Relaxed structures from a DFT study of COOH adsorbed on Co/Si-terminated CoSi(100)

They can include metastable forms and reference structures, such as a clean host or a free molecule. Learned potentials proposed many of the starting structures, and made any amorphous part.

A slab (CCo48HO2Si48), relaxed in rev-vdW-DF2 with the first 48 atoms held:
100
Lattice="12.4992 0 0 -3.1248 9.3744 0 0 0 22.5" pbc="T T F"
Co 0 2.219 6
Co 6.25 2.219 6
Co 3.125 5.344 6
Co 9.374 5.344 6
Co 0 8.469 6
Co 6.25 8.469 6
Si 0.983 0 6.055
Si 7.232 0 6.055
Si 4.107 3.125 6.055
Si 10.357 3.125 6.055
Si 0.983 6.25 6.055
Si 7.232 6.25 6.055
Si 4.687 0.58 6.874
Si 10.937 0.58 6.874
Co 2.468 1.562 6.929
Co 8.718 1.562 6.929
Si 1.562 3.704 6.874
Si 7.812 3.704 6.874
Co -0.657 4.687 6.929
Co 5.593 4.687 6.929
Si -1.562 6.829 6.874
Si 4.687 6.829 6.874
Co 2.468 7.812 6.929
Co 8.718 7.812 6.929
Co 4.687 2.468 8.21
Co 10.937 2.468 8.21
Co 1.562 5.593 8.21
Co 7.812 5.593 8.21
Co -1.562 8.718 8.21
Co 4.687 8.718 8.21
Si 0.58 1.562 8.264
Si 6.829 1.562 8.264
Si 3.704 4.687 8.264
Si 9.954 4.687 8.264
Si 0.58 7.812 8.264
Si 6.829 7.812 8.264
Co 5.344 0 9.139
Co 11.594 0 9.139
Si 3.125 0.983 9.084
Si 9.374 0.983 9.084
Co 2.219 3.125 9.139
Co 8.469 3.125 9.139
Si 0 4.107 9.084
Si 6.25 4.107 9.084
Co -0.906 6.25 9.139
Co 5.344 6.25 9.139
Si 3.125 7.232 9.084
Si 9.374 7.232 9.084
Co 0.014 2.222 10.421
Co 6.264 2.218 10.428
Co 3.138 5.341 10.422
Co 9.384 5.34 10.427
Co 0.012 8.472 10.423
Co 6.261 8.468 10.426
Si 0.984 0.004 10.492
Si 7.234 -0.001 10.496
Si 4.106 3.129 10.494
Si 10.359 3.124 10.5
Si 0.983 6.239 10.491
Si 7.23 6.248 10.494
Si 4.697 0.566 11.303
Si 10.945 0.579 11.302
Co 2.484 1.547 11.324
Co 8.744 1.54 11.313
Si 1.576 3.68 11.322
Si 7.819 3.696 11.309
Co -0.651 4.662 11.312
Co 5.606 4.66 11.314
Si -1.561 6.825 11.292
Si 4.691 6.816 11.305
Co 2.482 7.779 11.307
Co 8.729 7.791 11.304
Co 4.739 2.482 12.602
Co 11.009 2.507 12.63
Co 1.583 5.57 12.595
Co 7.856 5.616 12.612
Co -1.512 8.741 12.606
Co 4.731 8.736 12.613
Si 6.864 1.545 12.841
Si 0.62 1.552 12.844
Si 0.622 7.783 12.848
Si 6.858 7.798 12.848
Si 3.723 4.652 12.881
Si 9.982 4.675 12.862
Co 8.463 3.072 13.417
Co -0.921 6.223 13.381
Co 5.331 6.198 13.406
Co 2.225 9.311 13.401
Co 8.466 9.33 13.399
Si 3.24 0.915 13.482
Si 9.48 0.951 13.466
Co 2.264 2.986 13.509
Si 6.343 4.073 13.474
Si 3.21 7.17 13.464
Si 9.466 7.204 13.454
Si 0.039 4.104 13.568
C 1.569 3.283 15.199
O 0.37 3.797 15.319
H 3.002 2.656 16.226
O 2.117 3.038 16.389

A slab (CCo48HO2Si48), relaxed in rev-vdW-DF2 with the first 48 atoms held:
100
Lattice="12.4992 0 0 -3.1248 9.3744 0 0 0 22.5" pbc="T T F"
Co 0 2.219 6
Co 6.25 2.219 6
Co 3.125 5.344 6
Co 9.374 5.344 6
Co 0 8.469 6
Co 6.25 8.469 6
Si 0.983 0 6.055
Si 7.232 0 6.055
Si 4.107 3.125 6.055
Si 10.357 3.125 6.055
Si 0.983 6.25 6.055
Si 7.232 6.25 6.055
Si 4.687 0.58 6.874
Si 10.937 0.58 6.874
Co 2.468 1.562 6.929
Co 8.718 1.562 6.929
Si 1.562 3.704 6.874
Si 7.812 3.704 6.874
Co -0.657 4.687 6.929
Co 5.593 4.687 6.929
Si -1.562 6.829 6.874
Si 4.687 6.829 6.874
Co 2.468 7.812 6.929
Co 8.718 7.812 6.929
Co 4.687 2.468 8.21
Co 10.937 2.468 8.21
Co 1.562 5.593 8.21
Co 7.812 5.593 8.21
Co -1.562 8.718 8.21
Co 4.687 8.718 8.21
Si 0.58 1.562 8.264
Si 6.829 1.562 8.264
Si 3.704 4.687 8.264
Si 9.954 4.687 8.264
Si 0.58 7.812 8.264
Si 6.829 7.812 8.264
Co 5.344 0 9.139
Co 11.594 0 9.139
Si 3.125 0.983 9.084
Si 9.374 0.983 9.084
Co 2.219 3.125 9.139
Co 8.469 3.125 9.139
Si 0 4.107 9.084
Si 6.25 4.107 9.084
Co -0.906 6.25 9.139
Co 5.344 6.25 9.139
Si 3.125 7.232 9.084
Si 9.374 7.232 9.084
Co 0.015 2.229 10.433
Co 6.266 2.218 10.426
Co 3.133 5.34 10.424
Co 9.384 5.341 10.421
Co 0.017 8.469 10.417
Co 6.26 8.467 10.427
Si 4.111 3.123 10.492
Si 10.361 3.13 10.498
Si 0.975 6.245 10.509
Si 7.232 6.249 10.494
Si -2.139 9.372 10.484
Si 4.107 9.373 10.495
Si 4.7 0.563 11.302
Si 10.944 0.575 11.306
Co 2.489 1.523 11.306
Co 8.738 1.538 11.31
Si 1.581 3.689 11.296
Si 7.822 3.699 11.303
Co 5.611 4.662 11.311
Si -1.554 6.828 11.291
Si 4.689 6.818 11.303
Co 2.477 7.78 11.319
Co 8.727 7.796 11.303
Co -0.646 4.67 11.358
Co 4.746 2.484 12.602
Co 10.993 2.491 12.613
Co 1.582 5.579 12.625
Co 7.863 5.624 12.618
Co -1.518 8.734 12.594
Co 4.732 8.735 12.611
Si 0.613 1.548 12.846
Si 6.869 1.546 12.849
Si 3.729 4.672 12.844
Si 9.984 4.677 12.836
Si 6.857 7.798 12.843
Si 0.606 7.771 12.894
Co 2.257 3.046 13.379
Co 8.469 3.079 13.403
Co 5.335 6.196 13.405
Co 2.22 9.317 13.402
Co 8.462 9.327 13.423
Si 3.239 0.92 13.456
Si 9.472 0.955 13.47
Si 6.355 4.071 13.467
Co -0.946 6.204 13.512
Si 3.21 7.185 13.472
Si 9.457 7.213 13.456
Si 0.14 3.986 13.574
C -0.767 5.446 15.207
O -0.286 4.232 15.31
H -1.418 6.855 16.25
O -1.063 5.957 16.402

A slab (CCo48HO2Si48), relaxed in rev-vdW-DF2 with the first 48 atoms held:
100
Lattice="12.4992 0 0 -3.1248 9.3744 0 0 0 22.5" pbc="T T F"
Co 0 2.219 6
Co 6.25 2.219 6
Co 3.125 5.344 6
Co 9.374 5.344 6
Co 0 8.469 6
Co 6.25 8.469 6
Si 0.983 0 6.055
Si 7.232 0 6.055
Si 4.107 3.125 6.055
Si 10.357 3.125 6.055
Si 0.983 6.25 6.055
Si 7.232 6.25 6.055
Si 4.687 0.58 6.874
Si 10.937 0.58 6.874
Co 2.468 1.562 6.929
Co 8.718 1.562 6.929
Si 1.562 3.704 6.874
Si 7.812 3.704 6.874
Co -0.657 4.687 6.929
Co 5.593 4.687 6.929
Si -1.562 6.829 6.874
Si 4.687 6.829 6.874
Co 2.468 7.812 6.929
Co 8.718 7.812 6.929
Co 4.687 2.468 8.21
Co 10.937 2.468 8.21
Co 1.562 5.593 8.21
Co 7.812 5.593 8.21
Co -1.562 8.718 8.21
Co 4.687 8.718 8.21
Si 0.58 1.562 8.264
Si 6.829 1.562 8.264
Si 3.704 4.687 8.264
Si 9.954 4.687 8.264
Si 0.58 7.812 8.264
Si 6.829 7.812 8.264
Co 5.344 0 9.139
Co 11.594 0 9.139
Si 3.125 0.983 9.084
Si 9.374 0.983 9.084
Co 2.219 3.125 9.139
Co 8.469 3.125 9.139
Si 0 4.107 9.084
Si 6.25 4.107 9.084
Co -0.906 6.25 9.139
Co 5.344 6.25 9.139
Si 3.125 7.232 9.084
Si 9.374 7.232 9.084
Co 0.01 2.217 10.427
Co 6.267 2.22 10.417
Co 9.39 5.343 10.426
Co 3.14 5.354 10.433
Co 0.009 8.466 10.421
Co 6.258 8.465 10.424
Si 4.11 3.123 10.483
Si 10.357 3.123 10.495
Si 7.235 6.248 10.492
Si 0.986 6.255 10.498
Si -2.143 9.373 10.494
Si 4.1 9.37 10.51
Si 4.696 0.579 11.291
Si 10.938 0.568 11.303
Co 2.477 1.547 11.303
Co 8.727 1.53 11.319
Si 1.569 3.7 11.306
Si 7.825 3.687 11.302
Co 5.614 4.648 11.306
Co -0.636 4.663 11.31
Si -1.553 6.823 11.303
Si 4.706 6.814 11.296
Co 8.736 7.787 11.311
Co 2.479 7.796 11.358
Co 4.731 2.485 12.593
Co 10.982 2.485 12.611
Co 1.619 5.615 12.613
Co 7.87 5.609 12.602
Co -1.511 8.749 12.618
Co 4.707 8.704 12.625
Si 0.607 1.549 12.843
Si 3.738 4.673 12.847
Si 9.994 4.67 12.849
Si 0.609 7.802 12.836
Si 6.854 7.797 12.844
Si 6.856 1.521 12.895
Co 2.212 3.078 13.423
Co 8.469 3.068 13.403
Co -0.905 6.204 13.403
Co 5.382 6.171 13.379
Co 8.46 9.321 13.405
Si 9.46 0.935 13.472
Si 3.207 0.963 13.455
Si 6.364 4.045 13.456
Si 0.097 4.08 13.47
Si 9.479 7.196 13.467
Co 2.178 9.329 13.513
Si 3.264 7.111 13.575
C 2.35 8.569 15.208
O 2.833 7.355 15.309
H 4.818 0.599 16.252
O 2.046 9.075 16.403
